Relaxed structures: P63/mmc Cr2AlC(0001) on R-3c InF3(0001)

13 cells of Cr2AlC(0001) on 4 of InF3(0001), with [52-70] along [1-210]; the film is strained by −0.2% and −0.2% in the plane and −0.1% along its normal. The learned potential PET-MAD placed the film on the substrate, for up to three pairs of terminations. DFT then relaxed up to 6 Å on each side of the interface, with the rest of the substrate held and the rest of the film rigid, and the same atoms of each slab alone.

The interface (26 Al, 26 C, 52 Cr, 96 F and 32 In atoms), relaxed in r2SCAN+rVV10:
232
Lattice="-10.1654 0 0 5.0827 -8.8035 0 0 0 43.2" pbc="T T F"
F -5.033 -4.46 6.586
F -7.574 -0.059 6.586
F 2.999 -7.715 6.688
F 2.287 -5.226 6.692
F 0.457 -3.313 6.688
F -0.255 -0.824 6.692
F -0.25 -7.017 6.825
F -4.335 -6.944 6.845
F -2.792 -2.615 6.825
F -6.876 -2.542 6.845
F -1.809 -5.168 7.002
F -4.351 -0.766 7.002
In -6.12 -6.057 7.438
In -8.661 -1.655 7.438
In 0.297 -5.178 7.536
In -2.245 -0.776 7.536
In -2.359 -7.075 7.592
In -4.901 -2.673 7.592
F -6.063 -4.487 8.938
F -8.604 -0.086 8.938
F 4.204 -7.336 9.097
F -3.327 -5.939 9.126
F 1.635 -5.784 9.085
F 1.663 -2.934 9.097
F -5.868 -1.537 9.126
F -0.906 -1.382 9.085
F -1.033 -7.408 9.204
F -0.732 -4.428 9.232
F -3.574 -3.006 9.204
F -3.274 -0.027 9.232
In -2.52 -4.416 10.31
In -5.061 -0.015 10.31
In 5.068 -8.783 10.355
In 2.527 -4.381 10.355
F -1.673 -8.768 11.558
F 3.409 -8.768 11.558
F -4.215 -7.372 11.558
F 0.868 -7.372 11.558
F -1.736 -5.869 11.558
F 3.347 -5.869 11.558
F -4.215 -4.366 11.558
F 0.868 -4.366 11.558
F -6.756 -2.97 11.558
F -1.673 -2.97 11.558
F -4.277 -1.467 11.558
F 0.805 -1.467 11.558
In -2.541 -7.336 12.793
In 2.541 -7.336 12.793
In -5.083 -2.935 12.793
In 0 -2.935 12.793
F -0.868 -7.3 14.028
F 4.215 -7.3 14.028
F -3.409 -5.905 14.028
F 1.673 -5.905 14.028
F -5.888 -4.402 14.028
F -0.806 -4.402 14.028
F -3.409 -2.898 14.028
F 1.673 -2.898 14.028
F -5.951 -1.503 14.028
F -0.868 -1.503 14.028
F -8.43 0 14.028
F -3.347 0 14.028
In -5.083 -5.869 15.263
In 0 -5.869 15.263
In -7.624 -1.467 15.263
In -2.541 -1.467 15.263
F -4.277 -7.336 16.498
F 0.805 -7.336 16.498
F -6.756 -5.833 16.498
F -1.673 -5.833 16.498
F -4.215 -4.438 16.498
F 0.868 -4.438 16.498
F -6.819 -2.935 16.498
F -1.736 -2.935 16.498
F -9.297 -1.431 16.498
F -4.215 -1.431 16.498
F -6.756 -0.036 16.498
F -1.673 -0.036 16.498
In -2.541 -4.402 17.733
In 2.541 -4.402 17.733
In -5.083 0 17.733
In 0 0 17.733
F -3.409 -8.768 18.968
F 1.673 -8.768 18.968
F -0.868 -7.372 18.968
F 4.215 -7.372 18.968
F -3.347 -5.869 18.968
F 1.736 -5.869 18.968
F -5.951 -4.366 18.968
F -0.868 -4.366 18.968
F -3.409 -2.97 18.968
F 1.673 -2.97 18.968
F -5.888 -1.467 18.968
F -0.806 -1.467 18.968
In 2.601 -7.392 20.216
In -2.577 -7.329 20.209
In 0.031 -2.952 20.178
In -5.129 -2.905 20.185
F 0.758 -7.395 21.084
F -4.422 -7.332 21.194
F -1.672 -3.053 21.238
F -4.184 -1.387 21.181
F -4.354 -4.407 21.265
F -1.752 -5.885 21.438
F -6.91 -2.869 21.431
F 0.836 -4.361 21.55
F -1.845 -0.038 21.631
F 3.281 -6.089 21.717
F 0.678 -1.704 21.81
F -2.281 -8.629 21.892
In 0.118 -6.012 22.525
In -2.632 -1.721 22.609
In -4.971 -5.961 22.705
In -7.779 -1.676 22.906
F -5.794 -1.254 23.179
In -3.217 -4.098 23.996
In -0.658 -8.119 24.074
F -8.823 -0.617 24.661
F -5.84 -7.202 24.825
F 0.318 -3.115 24.821
F -7.271 -2.632 24.782
F 1.565 -8.059 24.86
F -3.055 -6.849 24.869
F 2.137 -5.334 24.869
F -1.525 -1.084 24.853
F -0.609 -5.551 25.002
F -5.443 -4.334 24.968
F -4.278 -1.905 24.97
Al -9.011 -0.543 26.44
Al -5.909 -7.303 26.523
Al 0.307 -3.263 26.512
Al -7.098 -2.577 26.533
Al -1.624 -1.241 26.541
Al -1.228 -8.672 26.602
Al 1.518 -7.997 26.584
Al -3.166 -6.612 26.563
Al 2.275 -5.278 26.551
Al -5.122 -4.586 26.628
Al -2.451 -3.969 26.594
Al -0.465 -5.938 26.657
Al -4.35 -1.899 26.656
Cr -8.661 -2.116 28.445
Cr -0.434 -0.091 28.433
Cr -2.791 -8.216 28.482
Cr -0.053 -7.543 28.514
Cr 2.689 -6.86 28.464
Cr -4.74 -6.18 28.479
Cr -2.018 -5.51 28.53
Cr 0.724 -4.823 28.49
Cr -6.709 -4.146 28.482
Cr -3.968 -3.474 28.545
Cr -1.24 -2.813 28.473
Cr -5.925 -1.445 28.503
Cr -3.179 -0.767 28.49
C 3.086 -8.441 29.546
C -4.359 -7.77 29.549
C -0.055 -1.669 29.534
C -1.623 -7.093 29.587
C 1.126 -6.406 29.568
C -6.313 -5.734 29.557
C -3.58 -5.061 29.599
C -0.835 -4.378 29.581
C 1.895 -3.692 29.555
C -5.54 -3.025 29.588
C -2.787 -2.342 29.584
C -7.496 -0.994 29.56
C -4.742 -0.316 29.584
Cr -1.233 -8.672 30.641
Cr 1.523 -7.987 30.633
Cr -5.917 -7.318 30.618
Cr -3.192 -6.646 30.642
Cr -0.438 -5.959 30.645
Cr 2.294 -5.28 30.628
Cr -5.15 -4.611 30.644
Cr 0.338 -3.24 30.624
Cr -7.105 -2.57 30.632
Cr -4.357 -1.889 30.649
Cr -1.605 -1.213 30.621
Cr -9.055 -0.545 30.617
Cr -2.395 -3.922 30.652
Al -2.791 -8.219 32.712
Al -0.055 -7.541 32.712
Al 2.682 -6.864 32.712
Al -4.746 -6.187 32.712
Al -2.009 -5.51 32.712
Al 0.727 -4.833 32.712
Al -6.701 -4.155 32.712
Al -3.964 -3.478 32.712
Al -1.227 -2.801 32.712
Al -8.656 -2.124 32.712
Al -5.919 -1.447 32.712
Al -3.182 -0.769 32.712
Al -0.446 -0.092 32.712
Cr -1.229 -8.667 34.814
Cr 1.508 -7.99 34.814
Cr -5.921 -7.313 34.814
Cr -3.184 -6.636 34.814
Cr -0.447 -5.958 34.814
Cr 2.29 -5.281 34.814
Cr -5.139 -4.604 34.814
Cr -2.402 -3.927 34.814
Cr 0.335 -3.25 34.814
Cr -7.094 -2.572 34.814
Cr -4.357 -1.895 34.814
Cr -1.62 -1.218 34.814
Cr -9.049 -0.541 34.814
C 3.071 -8.443 35.909
C -4.357 -7.766 35.909
C -1.621 -7.089 35.909
C 1.116 -6.412 35.909
C -6.312 -5.735 35.909
C -3.575 -5.057 35.909
C -0.839 -4.38 35.909
C 1.898 -3.703 35.909
C -5.53 -3.026 35.909
C -2.794 -2.349 35.909
C -0.057 -1.671 35.909
C -7.485 -0.994 35.909
C -4.748 -0.317 35.909
Cr -2.792 -8.218 36.926
Cr -0.055 -7.541 36.926
Cr 2.681 -6.863 36.926
Cr -4.747 -6.186 36.926
Cr -2.01 -5.509 36.926
Cr 0.727 -4.832 36.926
Cr -6.702 -4.155 36.926
Cr -3.965 -3.478 36.926
Cr -1.228 -2.8 36.926
Cr -8.657 -2.123 36.926
Cr -5.92 -1.446 36.926
Cr -3.183 -0.769 36.926
Cr -0.446 -0.091 36.926

The strained slab of P63/mmc Cr2AlC(0001) alone (26 Al, 26 C and 52 Cr atoms), relaxed in r2SCAN+rVV10:
104
Lattice="-10.1654 0 0 5.0827 -8.8035 0 0 0 24" pbc="T T F"
Al -1.248 -8.704 6.811
Al 1.488 -8.027 6.811
Al 4.225 -7.349 6.811
Al -3.203 -6.672 6.811
Al -0.466 -5.995 6.811
Al 2.27 -5.318 6.811
Al -5.158 -4.641 6.811
Al -2.421 -3.964 6.811
Al 0.316 -3.286 6.811
Al -7.113 -2.609 6.811
Al -4.376 -1.932 6.811
Al -1.639 -1.255 6.811
Al -9.068 -0.578 6.811
Cr -2.81 -8.253 8.887
Cr -0.073 -7.576 8.887
Cr 2.664 -6.899 8.887
Cr -4.765 -6.222 8.887
Cr -2.028 -5.544 8.887
Cr 0.709 -4.867 8.887
Cr -6.719 -4.19 8.887
Cr -3.983 -3.513 8.887
Cr -1.246 -2.836 8.887
Cr -8.674 -2.158 8.887
Cr -5.938 -1.481 8.887
Cr -3.201 -0.804 8.887
Cr -0.464 -0.127 8.887
C 3.055 -8.479 9.958
C -4.373 -7.802 9.958
C -1.637 -7.124 9.958
C 1.1 -6.447 9.958
C -6.328 -5.77 9.958
C -3.591 -5.093 9.958
C -0.855 -4.416 9.958
C 1.882 -3.738 9.958
C -5.546 -3.061 9.958
C -2.809 -2.384 9.958
C -0.073 -1.707 9.958
C -7.501 -1.03 9.958
C -4.764 -0.352 9.958
Cr -1.246 -8.704 11.027
Cr 1.491 -8.027 11.027
Cr 4.228 -7.349 11.027
Cr -3.201 -6.672 11.027
Cr -0.464 -5.995 11.027
Cr 2.273 -5.318 11.027
Cr -5.156 -4.641 11.027
Cr -2.419 -3.963 11.027
Cr 0.318 -3.286 11.027
Cr -7.11 -2.609 11.027
Cr -4.374 -1.932 11.027
Cr -1.637 -1.255 11.027
Cr -9.065 -0.578 11.027
Al -2.807 -8.256 13.106
Al -0.07 -7.579 13.106
Al 2.667 -6.901 13.106
Al -4.762 -6.224 13.106
Al -2.025 -5.547 13.106
Al 0.712 -4.87 13.106
Al -6.717 -4.193 13.106
Al -3.98 -3.515 13.106
Al -1.243 -2.838 13.106
Al -8.672 -2.161 13.106
Al -5.935 -1.484 13.106
Al -3.198 -0.807 13.106
Al -0.461 -0.13 13.106
Cr -1.245 -8.704 15.207
Cr 1.492 -8.027 15.207
Cr 4.229 -7.35 15.207
Cr -3.2 -6.673 15.207
Cr -0.463 -5.996 15.207
Cr 2.274 -5.319 15.207
Cr -5.155 -4.641 15.207
Cr -2.418 -3.964 15.207
Cr 0.319 -3.287 15.207
Cr -7.11 -2.61 15.207
Cr -4.373 -1.933 15.207
Cr -1.636 -1.255 15.207
Cr -9.064 -0.578 15.207
C 3.055 -8.481 16.303
C -4.373 -7.804 16.303
C -1.636 -7.126 16.303
C 1.101 -6.449 16.303
C -6.328 -5.772 16.303
C -3.591 -5.095 16.303
C -0.854 -4.418 16.303
C 1.883 -3.74 16.303
C -5.546 -3.063 16.303
C -2.809 -2.386 16.303
C -0.072 -1.709 16.303
C -7.501 -1.032 16.303
C -4.764 -0.354 16.303
Cr -2.808 -8.255 17.319
Cr -0.071 -7.578 17.319
Cr 2.666 -6.901 17.319
Cr -4.763 -6.223 17.319
Cr -2.026 -5.546 17.319
Cr 0.711 -4.869 17.319
Cr -6.718 -4.192 17.319
Cr -3.981 -3.515 17.319
Cr -1.244 -2.838 17.319
Cr -8.673 -2.16 17.319
Cr -5.936 -1.483 17.319
Cr -3.199 -0.806 17.319
Cr -0.462 -0.129 17.319

The interface (26 Al, 26 C, 52 Cr, 96 F and 32 In atoms), relaxed in r2SCAN+rVV10:
232
Lattice="-10.1654 0 0 5.0827 -8.8035 0 0 0 43.2" pbc="T T F"
F -5.033 -4.46 6.602
F -7.574 -0.059 6.602
F 2.999 -7.715 6.703
F 2.287 -5.226 6.708
F 0.457 -3.313 6.703
F -0.255 -0.824 6.708
F -0.25 -7.017 6.841
F -2.792 -2.615 6.841
F -4.335 -6.944 6.861
F -6.876 -2.542 6.861
F -1.809 -5.168 7.017
F -4.351 -0.766 7.017
In -6.12 -6.057 7.454
In -8.661 -1.655 7.454
In -2.359 -7.075 7.608
In 0.297 -5.178 7.551
In -4.901 -2.673 7.608
In -2.245 -0.776 7.551
F -6.063 -4.487 8.954
F -8.604 -0.086 8.954
F 4.204 -7.336 9.113
F -3.327 -5.939 9.142
F 1.635 -5.784 9.101
F 1.663 -2.934 9.113
F -5.868 -1.537 9.142
F -0.906 -1.382 9.101
F -1.033 -7.408 9.219
F -0.732 -4.428 9.247
F -3.574 -3.006 9.219
F -3.274 -0.027 9.247
In -2.52 -4.416 10.326
In -5.061 -0.015 10.326
In 5.068 -8.783 10.371
In 2.527 -4.381 10.371
F -1.673 -8.768 11.573
F 3.409 -8.768 11.573
F -4.215 -7.372 11.573
F 0.868 -7.372 11.573
F -1.736 -5.869 11.573
F 3.347 -5.869 11.573
F -4.215 -4.366 11.573
F 0.868 -4.366 11.573
F -6.756 -2.97 11.573
F -1.673 -2.97 11.573
F -4.277 -1.467 11.573
F 0.805 -1.467 11.573
In -2.541 -7.336 12.808
In 2.541 -7.336 12.808
In -5.083 -2.935 12.808
In 0 -2.935 12.808
F -0.868 -7.3 14.043
F 4.215 -7.3 14.043
F -3.409 -5.905 14.043
F 1.673 -5.905 14.043
F -5.888 -4.402 14.043
F -0.806 -4.402 14.043
F -3.409 -2.898 14.043
F 1.673 -2.898 14.043
F -5.951 -1.503 14.043
F -0.868 -1.503 14.043
F -8.43 0 14.043
F -3.347 0 14.043
In -5.083 -5.869 15.279
In 0 -5.869 15.279
In -7.624 -1.467 15.279
In -2.541 -1.467 15.279
F -4.277 -7.336 16.514
F 0.805 -7.336 16.514
F -6.756 -5.833 16.514
F -1.673 -5.833 16.514
F -4.215 -4.438 16.514
F 0.868 -4.438 16.514
F -6.819 -2.935 16.514
F -1.736 -2.935 16.514
F -9.297 -1.431 16.514
F -4.215 -1.431 16.514
F -6.756 -0.036 16.514
F -1.673 -0.036 16.514
In -2.541 -4.402 17.749
In 2.541 -4.402 17.749
In -5.083 0 17.749
In 0 0 17.749
F -3.409 -8.768 18.984
F 1.673 -8.768 18.984
F -0.868 -7.372 18.984
F 4.215 -7.372 18.984
F -3.347 -5.869 18.984
F 1.736 -5.869 18.984
F -5.951 -4.366 18.984
F -0.868 -4.366 18.984
F -3.409 -2.97 18.984
F 1.673 -2.97 18.984
F -5.888 -1.467 18.984
F -0.806 -1.467 18.984
In 2.584 -7.393 20.144
In -2.543 -7.303 20.2
In -0.06 -2.976 20.236
In -5.082 -2.863 20.249
F -4.265 -7.654 21.318
F -3.974 -1.417 21.35
F -1.595 -0.044 21.32
F -6.457 -1.843 21.478
F 1.083 -7.207 21.564
F -4.871 -4.353 21.623
F -7.836 -3.969 21.56
F 0.797 -1.668 21.551
F -1.449 -8.065 21.729
F 3.506 -6.258 21.713
F -2.641 -5.663 21.726
F -0.067 -4.684 21.683
F -1.714 -2.811 21.672
In -4.637 -6.19 22.692
In 1.64 -5.557 22.7
In -7.882 -2.28 22.848
In -2.51 -1.116 22.791
In -1.716 -4.465 23.467
In -0.929 -8.389 23.718
F 1.103 -3.675 23.95
F 2.145 -8.226 23.971
F -2.73 -6.86 23.986
F 0.148 -6.241 23.962
F -0.912 -1.484 24.046
F -8.415 -0.71 24.034
F -5.329 -7.545 24.081
F 3.085 -5.523 24.128
F -4.466 -4.783 24.148
F -6.403 -2.899 24.117
F -3.708 -2.193 24.064
Cr 2.13 -8.256 26.021
Cr -5.265 -7.568 26.037
Cr -2.52 -6.892 26.041
Cr 0.982 -3.542 26.039
Cr -0.963 -1.508 26.022
Cr -8.363 -0.8 26.046
Cr 0.177 -6.232 26.057
Cr 2.946 -5.547 26.076
Cr -4.459 -4.857 26.086
Cr -1.737 -4.201 26.098
Cr -6.431 -2.818 26.072
Cr -3.702 -2.162 26.051
Cr -5.665 -0.121 26.145
C 3.721 -8.711 26.996
C -3.707 -8.027 27.032
C 1.767 -6.678 27.041
C -7.611 -3.962 27.047
C 0.605 -1.938 27.017
C -0.98 -7.341 27.111
C -5.65 -6 27.051
C -2.918 -5.328 27.085
C -0.176 -4.651 27.081
C -4.871 -3.283 27.067
C -2.136 -2.601 27.055
C -6.842 -1.266 27.101
C -4.073 -0.586 27.072
Cr 3.335 -7.141 28.123
Cr -4.098 -6.459 28.146
Cr 1.383 -5.099 28.145
Cr -6.051 -4.42 28.145
Cr -0.568 -3.052 28.142
Cr -8.022 -2.394 28.144
Cr -2.513 -1.023 28.132
Cr 0.197 -0.357 28.111
Cr -2.167 -8.476 28.167
Cr 0.613 -7.799 28.16
Cr -1.36 -5.769 28.172
Cr -3.307 -3.73 28.158
Cr -5.257 -1.713 28.165
Al 2.17 -8.256 30.229
Al -5.266 -7.585 30.222
Al -2.535 -6.899 30.236
Al 0.214 -6.223 30.234
Al 2.949 -5.554 30.226
Al -4.484 -4.868 30.229
Al -1.743 -4.185 30.233
Al 0.993 -3.519 30.23
Al -6.441 -2.841 30.23
Al -3.695 -2.155 30.232
Al -0.96 -1.479 30.224
Al -8.405 -0.81 30.227
Al -5.658 -0.126 30.233
Cr -2.134 -8.482 32.309
Cr 0.602 -7.804 32.309
Cr 3.339 -7.127 32.309
Cr -4.089 -6.45 32.309
Cr -1.353 -5.773 32.309
Cr 1.384 -5.096 32.309
Cr -6.044 -4.418 32.309
Cr -3.307 -3.741 32.309
Cr -0.571 -3.064 32.309
Cr -7.999 -2.387 32.309
Cr -5.262 -1.71 32.309
Cr -2.525 -1.032 32.309
Cr -9.954 -0.355 32.309
C 3.729 -8.708 33.392
C -3.7 -8.031 33.392
C -0.963 -7.354 33.392
C 1.774 -6.676 33.392
C -5.655 -5.999 33.392
C -2.918 -5.322 33.392
C -0.181 -4.645 33.392
C -7.61 -3.968 33.392
C -4.873 -3.29 33.392
C -2.136 -2.613 33.392
C 0.601 -1.936 33.392
C -6.828 -1.259 33.392
C -4.091 -0.582 33.392
Cr 2.165 -8.257 34.452
Cr -5.263 -7.579 34.452
Cr -2.526 -6.902 34.452
Cr 0.21 -6.225 34.452
Cr 2.947 -5.548 34.452
Cr -4.481 -4.871 34.452
Cr -1.745 -4.194 34.452
Cr 0.992 -3.516 34.452
Cr -6.436 -2.839 34.452
Cr -3.699 -2.162 34.452
Cr -0.963 -1.485 34.452
Cr -8.391 -0.807 34.452
Cr -5.654 -0.13 34.452
Al -2.136 -8.48 36.629
Al 0.601 -7.803 36.629
Al 3.338 -7.126 36.629
Al -4.091 -6.449 36.629
Al -1.354 -5.772 36.629
Al 1.383 -5.095 36.629
Al -6.045 -4.417 36.629
Al -3.309 -3.74 36.629
Al -0.572 -3.063 36.629
Al -8 -2.386 36.629
Al -5.263 -1.709 36.629
Al -2.527 -1.031 36.629
Al -9.955 -0.354 36.629

The strained slab of P63/mmc Cr2AlC(0001) alone (26 Al, 26 C and 52 Cr atoms), relaxed in r2SCAN+rVV10:
104
Lattice="-10.1654 0 0 5.0827 -8.8035 0 0 0 24" pbc="T T F"
Cr 2.116 -8.163 6.73
Cr -5.312 -7.486 6.73
Cr -2.575 -6.809 6.73
Cr 0.162 -6.132 6.73
Cr 2.898 -5.455 6.73
Cr -4.53 -4.777 6.73
Cr -1.794 -4.1 6.73
Cr 0.944 -3.423 6.73
Cr -6.485 -2.746 6.73
Cr -3.748 -2.069 6.73
Cr -1.011 -1.391 6.73
Cr -8.44 -0.714 6.73
Cr -5.703 -0.037 6.73
C 3.68 -8.614 7.736
C -3.748 -7.936 7.736
C -1.011 -7.259 7.736
C 1.726 -6.582 7.736
C -5.703 -5.905 7.736
C -2.966 -5.228 7.736
C -0.229 -4.551 7.735
C -7.658 -3.873 7.736
C -4.921 -3.196 7.736
C -2.184 -2.519 7.736
C 0.553 -1.842 7.736
C -6.876 -1.165 7.736
C -4.139 -0.487 7.736
Cr -2.185 -8.387 8.825
Cr 0.552 -7.71 8.825
Cr 3.289 -7.033 8.825
Cr -4.14 -6.355 8.825
Cr -1.403 -5.678 8.825
Cr 1.333 -5.001 8.825
Cr -6.095 -4.324 8.825
Cr -3.358 -3.647 8.825
Cr -0.621 -2.97 8.825
Cr -8.05 -2.292 8.825
Cr -5.313 -1.615 8.825
Cr -2.576 -0.938 8.825
Cr -10.005 -0.261 8.825
Al 2.116 -8.162 10.911
Al -5.313 -7.485 10.911
Al -2.576 -6.808 10.911
Al 0.161 -6.131 10.911
Al 2.898 -5.454 10.911
Al -4.531 -4.776 10.911
Al -1.794 -4.099 10.911
Al 0.943 -3.422 10.911
Al -6.486 -2.745 10.911
Al -3.749 -2.068 10.911
Al -1.012 -1.391 10.911
Al -8.44 -0.713 10.911
Al -5.704 -0.036 10.911
Cr -2.183 -8.391 12.995
Cr 0.554 -7.713 12.995
Cr 3.29 -7.036 12.995
Cr -4.138 -6.359 12.995
Cr -1.401 -5.682 12.995
Cr 1.336 -5.005 12.995
Cr -6.093 -4.327 12.995
Cr -3.356 -3.65 12.995
Cr -0.619 -2.973 12.995
Cr -8.048 -2.296 12.995
Cr -5.311 -1.619 12.995
Cr -2.574 -0.941 12.995
Cr -10.003 -0.264 12.995
C 3.68 -8.617 14.079
C -3.749 -7.94 14.079
C -1.012 -7.263 14.079
C 1.725 -6.586 14.079
C -5.704 -5.908 14.079
C -2.967 -5.231 14.079
C -0.23 -4.554 14.079
C -7.658 -3.877 14.079
C -4.922 -3.2 14.079
C -2.185 -2.522 14.079
C 0.552 -1.845 14.079
C -6.876 -1.168 14.079
C -4.14 -0.491 14.079
Cr 2.116 -8.166 15.139
Cr -5.312 -7.489 15.139
Cr -2.575 -6.811 15.139
Cr 0.162 -6.134 15.139
Cr 2.898 -5.457 15.139
Cr -4.53 -4.78 15.139
Cr -1.793 -4.103 15.139
Cr 0.944 -3.425 15.139
Cr -6.485 -2.748 15.139
Cr -3.748 -2.071 15.139
Cr -1.011 -1.394 15.139
Cr -8.44 -0.717 15.139
Cr -5.703 -0.039 15.139
Al -2.185 -8.39 17.316
Al 0.552 -7.712 17.316
Al 3.289 -7.035 17.316
Al -4.139 -6.358 17.316
Al -1.403 -5.681 17.316
Al 1.334 -5.004 17.316
Al -6.094 -4.326 17.316
Al -3.357 -3.649 17.316
Al -0.621 -2.972 17.316
Al -8.049 -2.295 17.316
Al -5.312 -1.618 17.316
Al -2.575 -0.941 17.316
Al -10.004 -0.263 17.316
